Relaxed structures: Fm-3m Cu(111) on P42/mnm TaO2(100)

8 cells of Cu(111) on 3 of TaO2(100), with [10-1] along [010]; the film is strained by −2.0% and −2.1% in the plane and +1.4% along its normal. The learned potential PET-MAD placed the film on the substrate, for up to three pairs of terminations. DFT then relaxed up to 6 Å on each side of the interface, with the rest of the substrate held and the rest of the film rigid, and the same atoms of each slab alone.

The interface (Cu48O30Ta15), relaxed in r2SCAN+rVV10:
93
Lattice="0 4.948 0 -8.5602 0 0 0 0 38.4" pbc="T T F"
O -7.13 0.385 7.334
O -4.277 0.385 7.334
O -1.423 0.385 7.334
Ta -8.555 4.895 8.57
Ta -5.702 4.895 8.57
Ta -2.848 4.895 8.57
O -7.131 3.616 9.263
O -4.277 3.616 9.263
O -1.424 3.616 9.263
O -5.711 1.283 9.921
O -2.858 1.283 9.921
O -0.004 1.283 9.921
Ta -7.134 2.454 10.947
Ta -4.281 2.454 10.947
Ta -1.427 2.454 10.947
O -5.711 3.616 11.916
O -2.858 3.616 11.916
O -0.004 3.616 11.916
O -7.136 1.103 12.367
O -4.283 1.103 12.367
O -1.429 1.103 12.367
Ta -5.707 0 13.412
Ta -2.853 0 13.412
Ta 0 0 13.412
O -7.16 3.839 14.351
O -4.258 3.842 14.36
O -1.425 3.859 14.38
O -5.702 1.402 14.789
O -2.829 1.436 14.846
O -0.031 1.436 14.843
Ta -1.433 2.432 15.948
Ta -7.03 2.493 15.886
Ta -4.386 2.498 15.894
O -2.821 3.575 16.726
O -0.024 3.562 16.729
O -5.727 3.794 16.683
O -7.248 1.121 17.284
O -4.175 1.103 17.276
O -1.436 1.06 17.382
Ta -5.705 0.148 18.391
Ta -8.46 4.92 18.402
Ta -2.978 4.906 18.41
O -4.356 3.598 18.742
O -7.073 3.632 18.884
O -1.416 3.803 18.942
Cu -6.925 2.081 20.383
Cu -4.74 0.934 20.713
Cu -4.73 3.407 20.713
Cu -0.496 0.956 20.831
Cu -2.645 2.098 20.804
Cu -0.571 3.395 20.831
Cu -6.938 4.644 20.794
Cu -2.629 4.683 21.021
Cu -5.522 2.172 22.739
Cu -7.648 3.376 22.8
Cu -5.497 4.626 22.821
Cu -7.627 0.928 22.851
Cu -1.235 2.16 22.897
Cu -3.377 3.376 22.893
Cu -3.392 0.935 22.957
Cu -1.196 4.635 22.962
Cu -6.177 0.928 24.912
Cu -8.323 2.158 24.938
Cu -6.192 3.392 24.918
Cu -1.907 0.925 24.988
Cu -4.066 2.164 24.968
Cu -1.913 3.395 24.983
Cu -8.306 4.632 24.965
Cu -4.061 4.627 24.969
Cu -4.756 0.921 27.046
Cu -0.476 0.921 27.046
Cu -6.896 2.159 27.046
Cu -2.616 2.159 27.046
Cu -4.756 3.396 27.046
Cu -0.476 3.396 27.046
Cu -6.896 4.633 27.046
Cu -2.616 4.633 27.046
Cu -7.612 0.915 29.102
Cu -3.332 0.915 29.102
Cu -5.472 2.152 29.102
Cu -1.192 2.152 29.102
Cu -7.612 3.389 29.102
Cu -3.332 3.389 29.102
Cu -5.472 4.626 29.102
Cu -1.192 4.626 29.102
Cu -6.184 0.915 31.161
Cu -1.904 0.915 31.161
Cu -8.324 2.152 31.161
Cu -4.044 2.152 31.161
Cu -6.184 3.389 31.161
Cu -1.904 3.389 31.161
Cu -8.324 4.626 31.161
Cu -4.044 4.626 31.161

The strained slab of Fm-3m Cu(111) alone (Cu48), relaxed in r2SCAN+rVV10:
48
Lattice="0 4.948 0 -8.5602 0 0 0 0 24" pbc="T T F"
Cu -4.987 0.944 6.795
Cu -0.707 0.944 6.795
Cu -7.127 2.181 6.795
Cu -2.847 2.181 6.795
Cu -4.987 3.418 6.795
Cu -0.707 3.418 6.795
Cu -7.127 4.655 6.795
Cu -2.847 4.655 6.795
Cu -7.825 0.944 8.864
Cu -3.545 0.944 8.864
Cu -5.685 2.181 8.864
Cu -1.405 2.181 8.864
Cu -7.825 3.418 8.864
Cu -3.545 3.418 8.864
Cu -5.685 4.655 8.864
Cu -1.405 4.655 8.864
Cu -6.369 0.944 10.943
Cu -2.089 0.944 10.943
Cu -8.509 2.181 10.943
Cu -4.229 2.181 10.943
Cu -6.369 3.418 10.943
Cu -2.089 3.418 10.943
Cu -8.509 4.655 10.943
Cu -4.229 4.655 10.943
Cu -4.943 0.944 13.027
Cu -0.663 0.944 13.027
Cu -7.083 2.181 13.027
Cu -2.803 2.181 13.027
Cu -4.943 3.418 13.027
Cu -0.663 3.418 13.027
Cu -7.083 4.655 13.027
Cu -2.803 4.655 13.027
Cu -7.799 0.937 15.083
Cu -3.519 0.937 15.083
Cu -5.659 2.174 15.083
Cu -1.379 2.174 15.083
Cu -7.799 3.411 15.083
Cu -3.519 3.411 15.083
Cu -5.659 4.648 15.083
Cu -1.379 4.648 15.083
Cu -6.371 0.937 17.142
Cu -2.091 0.937 17.142
Cu -8.511 2.174 17.142
Cu -4.231 2.174 17.142
Cu -6.371 3.411 17.142
Cu -2.091 3.411 17.142
Cu -8.511 4.648 17.142
Cu -4.231 4.648 17.142
